Relaxed structures: amorphous C69H31 at 2.209 g/cm³

A learned potential made each cell by melting and quenching, and DFT then relaxed it at 0 K.

A cell of the glass, at a fixed density (C89H40), relaxed in r2SCAN+rVV10:
129
Lattice="9.4124 0 0 0 9.4124 0 0 0 9.4124" pbc="T T T"
C 9.225 1.557 0.049
C 6.81 1.513 0.129
C 5.685 6.113 0.053
C 2.535 3.152 0.192
C 5.572 0.903 0.324
C 4.253 1.581 0.373
C 1.865 7.081 0.39
C 5.653 8.889 0.444
C 7.242 2.897 0.451
C 6.061 3.812 0.733
H 8.033 5.717 0.67
C 0.473 7.436 0.741
C 4.688 6.693 0.83
H 2.128 9.153 0.773
H 0.112 1.573 1.101
C 4.664 8.112 1.111
H 7.716 2.782 1.437
C 9.407 4.357 1.433
C 3.382 1.507 1.487
C 2.385 2.509 1.461
C 3.754 5.857 1.507
C 8.372 5.235 1.553
C 2.436 6.441 1.638
H 8.075 9.127 1.632
C 5.371 3.845 1.948
C 0.375 7.358 2.145
C 3.854 8.642 2.171
C 4.393 4.824 2.277
C 3.326 0.481 2.45
C 1.466 2.672 2.53
C 0.407 3.601 2.56
C 1.508 6.563 2.627
H 6.806 8.419 2.557
C 7.828 8.811 2.624
H 5.611 1.884 2.693
C 7.749 5.54 2.74
H 6.922 6.235 2.768
H 7.309 1.41 2.88
H 3.518 7.898 2.869
H 5.185 7.066 3.04
C 8.819 7.814 3.011
C 5.608 2.892 3.113
C 7.858 0.666 3.44
H 8.889 1.014 3.467
H 6.602 3.08 3.521
C 2.539 0.766 3.64
C 1.665 1.832 3.685
C 4.432 5.181 3.685
C 9.076 3.813 3.789
H 4.86 0.29 3.944
H 3.652 2.494 3.902
C 8.099 4.828 3.852
C 4.776 6.529 3.874
C 1.609 6.102 4.032
H 8.914 7.535 4.047
H 1.925 5.062 4.084
C 4.586 2.857 4.316
H 6.743 7.97 4.327
H 0.665 6.193 4.56
H 2.344 6.68 4.59
H 2.892 8.414 4.728
C 4.316 4.287 4.756
C 2.976 0.081 4.897
C 7.332 0.546 4.88
C 0.976 2.14 4.929
C 4.495 0.334 4.973
C 9.356 3.085 4.953
C 7.485 5.256 5.114
H 7.428 6.332 5.068
C 4.689 7.093 5.108
H 0.278 8.933 5.088
H 6.455 4.903 5.195
C 6.644 8.605 5.201
C 6.579 1.699 5.385
C 5.058 1.76 5.409
H 8.219 0.553 5.51
C 5.131 8.492 5.596
C 3.923 4.868 5.983
C 0.316 8.409 6.036
C 1.265 1.476 6.115
C 7.102 2.737 6.084
C 4.175 6.275 6.137
C 2.275 0.394 6.235
C 8.499 3.308 6.192
C 8.262 4.807 6.328
H 9.235 5.293 6.337
C 7.266 7.993 6.378
H 6.701 7.1 6.607
C 8.694 7.782 6.575
C 4.987 2.288 6.905
H 2.157 7.733 6.903
C 1.508 8.611 6.882
H 3.034 0.71 6.956
C 6.121 3.257 6.976
C 4.722 8.328 7.038
C 3.286 4.091 7.076
H 1.548 5.299 7.189
H 7.018 8.679 7.197
C 0.549 1.739 7.29
C 4.157 7.125 7.3
C 9 2.687 7.447
H 5.297 1.422 7.491
C 7.456 5.129 7.527
C 3.854 2.91 7.578
C 2.125 4.543 7.71
C 6.305 4.349 7.781
H 0.399 6.426 7.759
H 4.776 9.129 7.752
C 8.937 7.06 7.866
C 7.741 6.263 8.223
H 3.74 6.824 8.24
C 1.083 8.926 8.373
C 0.891 1.029 8.53
H 1.866 1.364 8.847
C 3.639 2.553 8.909
C 1.672 3.972 8.91
H 9.288 4.991 8.89
C 9.269 8.108 8.931
H 3.178 8.649 8.882
C 8.742 2.944 8.958
H 4.475 4.545 8.976
C 5.555 4.692 9.045
H 1.961 6.384 8.964
C 6.758 6.841 9.071
C 8.003 8.872 9.125
C 7.987 0.788 9.307
C 6.794 8.21 9.349
C 2.2 8.51 9.321
C 0.267 4.122 9.394

A cell of the glass, at a fixed density (C89H40), relaxed in r2SCAN+rVV10:
129
Lattice="9.4124 0 0 0 9.4124 0 0 0 9.4124" pbc="T T T"
C 0.02 9.371 0.013
H 1.961 3.701 0.065
H 3.097 5.879 0.115
C 3.741 7.946 0.087
H 0.857 6.497 0.21
C 5.071 8.833 0.221
C 3.956 6.469 0.425
C 8.794 3.733 0.528
C 7.232 7.624 0.469
C 8.802 2.372 0.741
H 4.753 0.311 0.774
C 8.162 6.702 0.89
H 3.146 8.335 0.913
H 6.194 4.047 1.012
H 9.002 9.261 1.001
C 3.075 1.815 1.053
C 5.233 3.538 1.117
C 6.034 8.049 1.067
C 1.859 1.261 1.166
H 4.485 4.314 1.309
H 4.058 6.338 1.5
H 1.731 4.471 1.591
H 2.026 6.778 1.612
C 8.924 4.548 1.829
C 7.977 5.714 1.889
H 5.866 1.718 2.023
H 2.424 8.672 2.038
C 8.434 2.129 2.185
C 5.248 2.583 2.286
C 1.03 4.959 2.272
C 5.649 7.709 2.31
H 7.661 0.022 2.353
C 1.218 0.892 2.436
C 3.744 2.114 2.385
C 1.467 6.445 2.479
H 0.564 7.069 2.49
H 4.777 8.25 2.648
H 3.229 2.992 2.799
C 8.321 3.516 2.804
C 6.968 5.563 2.829
C 2.2 9.328 2.886
C 7.889 0.89 2.962
C 9.385 1.333 3.066
C 5.904 6.524 3.107
C 3.375 0.87 3.181
H 1.167 4.459 3.231
C 7.102 4.197 3.514
C 5.85 3.254 3.587
C 2.202 6.889 3.791
H 5.026 3.845 3.978
C 4.874 6.283 3.989
C 8.971 3.389 4.103
C 3.723 7.149 4.123
C 2.078 8.409 4.071
C 0.329 2.23 4.223
H 7.727 7.792 4.22
H 9.101 8.869 4.181
C 3.957 0.468 4.306
C 7.091 1.068 4.315
H 2.505 3.351 4.262
H 9.317 7.128 4.448
C 6.068 2.12 4.536
H 4.85 5.363 4.547
C 3.498 8.454 4.516
H 1.743 6.326 4.595
C 8.7 7.992 4.664
C 8.084 4.152 4.824
H 1.325 8.717 4.77
H 7.933 1.462 4.907
C 4.686 1.485 5.048
H 6.039 8.557 4.985
H 1.798 1.212 5.191
C 2.847 3.515 5.283
C 6.481 0.041 5.415
H 3.04 4.581 5.396
C 0.999 1.903 5.479
C 4.071 2.769 5.601
H 1.343 5.119 6.048
C 5.449 0.933 6.174
C 1.777 2.989 6.171
C 8.501 8.136 6.178
H 1.809 9.296 6.199
C 6.172 2.284 6.286
C 8.034 4.457 6.302
H 4.911 7.744 6.296
C 5.055 3.251 6.376
C 0.763 5.952 6.377
C 7.906 6.852 6.489
C 7.502 9.224 6.494
C 6.637 5.005 6.605
C 6.657 6.416 6.562
C 8.185 1.107 6.682
C 0.255 1.259 6.704
C 5.338 4.587 6.692
C 8.794 5.712 6.75
C 4.5 5.751 6.904
C 5.348 6.941 6.877
C 1.241 7.111 6.865
C 1.156 0.058 7.04
C 7.463 2.231 6.99
H 3.118 1.685 7.075
H 2.544 5.112 7.237
C 3.22 5.933 7.22
C 0.302 8.218 7.154
C 8.407 3.327 7.417
C 2.552 7.201 7.432
C 4.75 0.514 7.455
C 1.592 3.028 7.513
C 0.266 2.333 7.737
C 3.432 1.118 7.93
H 5.403 7.299 7.9
C 6.882 8.945 7.857
C 2.175 0.175 8.213
C 8.879 5.537 8.269
C 2.838 8.195 8.335
C 5.571 9.272 8.294
H 5.164 3.487 8.434
H 3.216 4.176 8.365
C 2.541 3.377 8.618
C 8.599 4.26 8.631
C 9.116 8.105 8.572
C 7.654 8.232 8.681
C 9.378 1.521 9.067
C 3.552 2.21 9.087
H 5.719 2.011 9.151
C 4.965 2.799 9.239
C 9.267 6.671 9.237
C 1.291 0.689 9.387
H 4.846 6.034 9.381

A cell of the glass, at a fixed density (C89H40), relaxed in r2SCAN+rVV10:
129
Lattice="9.4124 0 0 0 9.4124 0 0 0 9.4124" pbc="T T T"
C 1.317 2.29 0.039
C 8.922 0.601 0.112
C 6.56 2.622 0.157
C 5.486 1.508 0.321
H 4.411 4.146 0.298
C 8.941 8.513 0.321
C 0.458 3.647 0.372
H 2.234 9.328 0.418
C 1.238 4.926 0.495
C 3.932 2.008 0.607
C 6.966 4.974 0.582
C 6.544 7.383 0.555
C 6.161 6.069 0.827
C 5.382 8.402 0.82
H 2.822 3.772 0.878
C 3.85 3.488 0.96
C 6.547 3.658 1.008
C 3.142 7.005 1.006
H 5.202 5.889 1.288
C 5.696 0.431 1.431
C 4.276 7.698 1.543
C 9.234 0.926 1.635
C 1.08 1.859 1.55
H 6.708 0.451 1.816
C 3.473 1.246 1.799
C 1.62 5.296 1.833
C 9.324 8.788 1.83
C 0.412 3.28 1.939
H 5.993 3.591 1.929
H 4.141 3.69 1.983
H 0.941 8.458 1.979
C 2.486 6.364 2.072
C 2.224 1.287 2.269
H 7.679 7.546 2.328
C 4.642 0.702 2.525
C 8.433 1.632 2.731
C 1.26 4.259 2.724
C 8.619 3.012 2.8
H 6.296 6.425 2.929
C 8.429 8.139 2.857
C 4.366 7.567 3.071
H 2.026 0.774 3.201
H 8.04 5.846 3.162
H 5.057 4.469 3.25
C 3.044 6.818 3.385
H 9.029 7.414 3.394
C 4.407 9.017 3.519
H 3.966 2.492 3.738
C 5.578 6.565 3.723
H 1.839 8.585 3.692
C 4.696 1.68 3.766
C 7.911 0.971 3.854
C 8.054 3.844 3.855
C 7.746 8.976 3.872
H 5.672 2.086 3.958
H 0.693 2.089 4.076
C 1.607 4.018 4.066
C 4.898 5.175 4.063
C 8.27 5.347 4.098
H 9.348 5.476 4.212
H 1.125 7.072 4.166
C 2.048 7.652 4.208
C 3.455 5.693 4.258
C 4.292 0.466 4.567
C 1.335 2.765 4.601
C 7.362 3.173 4.84
C 6.906 8.447 4.823
C 7.431 1.768 4.926
C 2.394 4.923 4.947
H 3.758 6.382 5.023
C 6.365 7.045 4.986
H 0.993 0.49 5.219
C 7.639 6.114 5.341
C 5.343 4.536 5.408
H 9.266 7.514 5.52
C 1.924 2.254 5.745
C 2.263 7.929 5.71
C 6.416 3.788 5.781
C 6.404 9.264 5.83
C 6.652 1.172 5.926
C 4.085 0.307 6.055
C 1.523 0.868 6.103
H 7.29 5.402 6.067
C 5.301 7.28 6.106
H 1.236 7.911 6.052
C 3.009 4.401 6.233
C 8.579 6.997 6.186
C 2.042 5.548 6.422
C 4.295 6.452 6.434
C 2.659 9.262 6.379
H 8.955 4.159 6.517
C 4.392 4.972 6.462
C 5.22 8.705 6.506
C 2.732 3.006 6.555
C 2.843 6.852 6.631
H 7.95 7.793 6.586
H 9.105 1.645 6.799
C 5.765 1.946 6.778
C 4.471 1.547 6.876
H 9.28 9.368 7.125
C 0.403 0.914 7.178
C 6.388 3.227 7.23
H 0.807 3.304 7.35
C 0.137 4.143 7.435
H 4.671 4.781 7.492
C 0.944 5.447 7.493
C 9.32 6.591 7.492
H 5.277 8.773 7.596
C 3.479 2.389 7.667
H 0.462 7.505 7.698
H 5.712 3.835 7.797
C 2.609 8.87 7.826
H 7.914 1.959 7.971
C 2.753 7.539 7.963
H 4.072 3.191 8.085
C 7.475 2.872 8.328
C 8.343 6.416 8.65
C 0.719 1.08 8.68
C 8.668 3.903 8.657
H 5.496 0.966 8.795
C 2.166 0.4 8.86
C 2.813 1.81 8.946
C 1.685 5.656 8.852
C 7.974 5.148 9.056
C 2.612 6.712 9.099
H 7.966 0.918 9.15
H 4.989 8.588 9.227
H 0.423 8.103 9.276
C 7.836 7.549 9.37

A cell of the glass, at a fixed density (C89H40), relaxed in r2SCAN+rVV10:
129
Lattice="9.4124 0 0 0 9.4124 0 0 0 9.4124" pbc="T T T"
C 2.158 2.135 0.125
H 6.37 2.77 0.122
C 6.311 4.841 0.133
H 3.334 5.927 0.128
C 3.854 8.226 0.078
C 5.725 6.116 0.188
C 1.579 4.747 0.389
H 8.383 6.494 0.373
H 0.567 8.728 0.44
H 5.812 0.481 0.475
H 1.89 6.85 0.545
H 8.106 1.781 0.632
H 0.053 2.869 0.606
H 4.873 3.492 0.606
C 8.82 3.734 0.566
C 2.91 0.946 0.655
C 2.322 3.416 0.743
C 2.432 5.916 0.743
C 5.948 3.521 0.788
C 8.012 9.173 1.142
H 7.989 3.533 1.222
C 0.23 4.842 1.216
C 4.561 8.085 1.244
C 8.826 6.211 1.32
C 5.529 7.005 1.318
C 0.044 8.694 1.414
C 7.944 1.244 1.55
H 1.416 0.826 1.736
C 3.182 3.392 1.816
H 7.334 8.6 1.779
C 3.653 0.863 1.872
C 0.198 7.314 1.873
H 7.205 5.006 2.131
C 6.143 2.99 2.161
C 2.805 5.802 2.193
C 0.652 0.343 2.328
C 4.382 9.075 2.274
C 6.807 1.797 2.352
C 3.63 4.604 2.381
C 7.584 5.992 2.381
C 6.395 6.931 2.378
H 3.38 6.666 2.495
C 9.026 1.374 2.58
C 3.402 2.124 2.623
H 0.052 2.367 2.597
H 1.185 3.637 2.744
C 0.639 4.575 2.674
C 1.598 5.669 3.132
C 0.909 7.034 3.128
H 2.442 2.014 3.161
C 4.714 4.709 3.167
C 5.65 3.664 3.286
H 4.125 2.291 3.39
H 8.215 3.753 3.485
C 5.865 7.51 3.599
C 1.868 8.074 3.637
C 4.894 8.548 3.552
C 1.316 9.37 3.567
C 6.982 1.325 3.709
C 8.958 4.526 3.707
H 4.762 5.563 3.811
C 8.2 5.839 3.752
C 8.345 1.16 3.883
C 9.119 6.997 4.118
H 8.57 7.944 4.116
C 5.619 3 4.542
C 2.121 5.38 4.533
C 2.88 7.721 4.46
C 1.054 0.605 4.745
H 3.434 1.47 4.742
C 6.033 1.657 4.669
C 7.189 5.777 4.83
C 6.132 6.647 4.764
C 4.024 8.687 4.789
C 9.16 1.111 5.004
C 0.117 4.211 5.029
C 2.91 6.388 5.034
H 0.127 6.852 5.116
C 1.462 4.342 5.317
C 3.881 0.714 5.363
H 1.61 0.318 5.617
C 5.114 3.419 5.733
C 5.33 1.074 5.855
H 4.736 4.396 5.937
C 5.242 6.739 5.929
C 7.494 4.957 5.984
C 4.69 8.141 5.998
C 8.641 4.152 6.119
C 3.728 6.283 6.249
H 3.269 0.647 6.264
H 7.516 0.917 6.289
C 8.588 0.931 6.284
H 6.697 8.76 6.287
H 1.605 8.02 6.402
H 2.918 3.292 6.459
C 1.883 3.586 6.466
C 5.698 9.139 6.492
C 5.34 2.367 6.753
H 3.58 5.366 6.818
H 9.295 7.217 6.824
C 3.644 7.613 7.03
H 6.377 2.45 7.13
C 6.792 5.213 7.158
C 5.866 6.236 7.166
C 2.182 7.908 7.317
C 9.214 0.393 7.363
C 1.008 3.123 7.429
C 9.091 3.68 7.408
H 3.445 2.034 7.635
C 8.652 7.455 7.652
H 1.818 6.981 7.789
C 1.12 0.687 7.881
C 4.385 2.499 7.889
C 5.32 9.173 7.936
H 4.496 0.451 7.977
H 4.182 3.555 8.1
H 8.154 6.628 8.118
C 8.454 8.704 8.059
C 2.017 9.089 8.188
C 4.517 7.809 8.267
C 1.403 2.007 8.363
C 7.115 4.609 8.392
C 5.442 6.702 8.363
C 8.334 3.918 8.559
H 1.335 4.791 8.744
H 4.726 2.044 8.804
C 6.266 0.069 8.993
C 7.529 9.07 9.145
C 2.888 9.218 9.268

A cell of the glass, at a fixed density (C89H40), relaxed in r2SCAN+rVV10:
129
Lattice="9.4124 0 0 0 9.4124 0 0 0 9.4124" pbc="T T T"
C 6.988 1.912 0.16
C 8.285 4.493 0.246
H 0.377 0.519 0.293
H 4.205 2.176 0.266
H 3.824 6.873 0.29
C 1.202 9.217 0.313
H 2.744 5.54 0.642
H 5.667 9.073 0.591
C 2.48 0.515 0.735
C 9.028 7.396 0.658
H 0.446 2.579 0.821
C 6.768 6.399 0.874
H 0.571 5.654 1.008
C 3.535 8.878 1.012
C 2.357 4.63 1.123
C 7.779 7.411 1.204
C 0.788 8.078 1.173
H 4.226 3.609 1.342
H 8.924 1.601 1.425
H 4.817 5.871 1.356
H 2.337 2.426 1.541
C 5.592 6.605 1.469
C 5.052 9.175 1.472
C 8.282 4.081 1.635
C 6.899 1.935 1.668
H 6.156 4.013 1.723
C 1.088 5.14 1.811
H 1.001 1.397 1.938
C 2.073 1.427 1.91
C 3.515 4.119 1.98
C 5.581 1.128 2.067
C 6.989 3.438 2.11
C 1.642 7.549 2.082
C 2.97 8.042 2.112
C 7.495 8.328 2.236
C 8.246 1.442 2.253
C 0.039 4.21 2.346
C 5.262 7.828 2.338
H 4.052 4.898 2.498
C 8.259 0.02 2.667
H 3.176 3.441 2.749
C 1.365 6.268 2.826
C 4.877 1.81 2.947
C 3.922 7.52 2.898
H 5.272 2.77 3.215
H 6.935 3.522 3.177
C 6.421 8.076 3.248
C 2.469 1.293 3.295
H 0.414 6.379 3.346
C 8.781 2.2 3.549
C 0.279 3.426 3.508
C 3.76 1.384 3.737
H 6.234 8.982 3.831
C 2.38 5.894 3.852
C 3.634 6.555 3.892
C 8.831 9.3 3.877
H 7.884 2.476 4.1
C 6.915 6.966 4.085
C 9.411 1.132 4.348
C 1.482 1.182 4.436
C 6.048 5.92 4.441
C 1.284 3.616 4.462
H 4.763 3.62 4.628
C 9.094 8.148 4.606
C 2.192 4.754 4.667
C 4.635 6.049 4.717
C 8.22 7.025 4.654
C 6.579 4.688 4.934
C 4.104 0.911 5.028
C 5.762 3.543 5.028
C 1.857 9.313 5.048
C 0.975 8.217 5.222
C 1.661 2.421 5.327
H 9.114 1.214 5.392
C 8.642 5.934 5.449
C 7.877 4.725 5.479
C 3.174 9.294 5.454
H 2.692 2.525 5.65
C 5.34 1.138 5.705
C 6.156 2.363 5.655
C 2.909 4.834 5.91
C 4.177 5.475 5.962
C 1.373 7.162 6.062
H 1.054 2.318 6.231
C 0.447 6.045 6.171
H 6.42 7.029 6.347
C 7.369 2.46 6.422
C 8.123 3.703 6.427
C 3.493 8.385 6.43
C 5.745 0.113 6.603
H 4.223 3.241 6.874
C 2.529 7.437 6.858
C 7.844 1.276 7.009
C 0.737 4.939 6.96
C 7.053 0.146 7.113
C 2.118 4.524 7.116
C 5.023 5.576 7.092
C 6.244 6.293 7.111
C 4.72 8.62 7.112
C 9.08 4.097 7.371
H 8.834 1.259 7.455
H 1.701 0.089 7.678
H 7.432 8.71 7.676
C 4.057 3.448 7.93
H 8.144 6.68 7.853
H 0.4 8.355 7.925
C 7.249 6.098 7.994
C 2.662 3.829 8.135
H 4.71 1.4 8.198
C 4.8 4.728 8.281
C 2.347 7.517 8.341
C 1.352 8.696 8.336
C 4.815 8.088 8.352
H 0.901 2.122 8.575
C 4.695 2.354 8.719
C 9.102 3.852 8.787
H 1.842 6.64 8.751
H 5.78 8.017 8.815
C 6.045 4.253 8.937
C 6.046 2.903 9.01
H 4.211 5.317 8.998
H 6.716 0.922 9.214
H 8.003 2.074 9.245
C 7.093 5.288 9.243
H 9.206 6.806 9.18
C 3.633 7.797 9.164
H 2.762 1.146 9.305
C 0.758 2.947 9.276
C 2.005 3.698 9.407
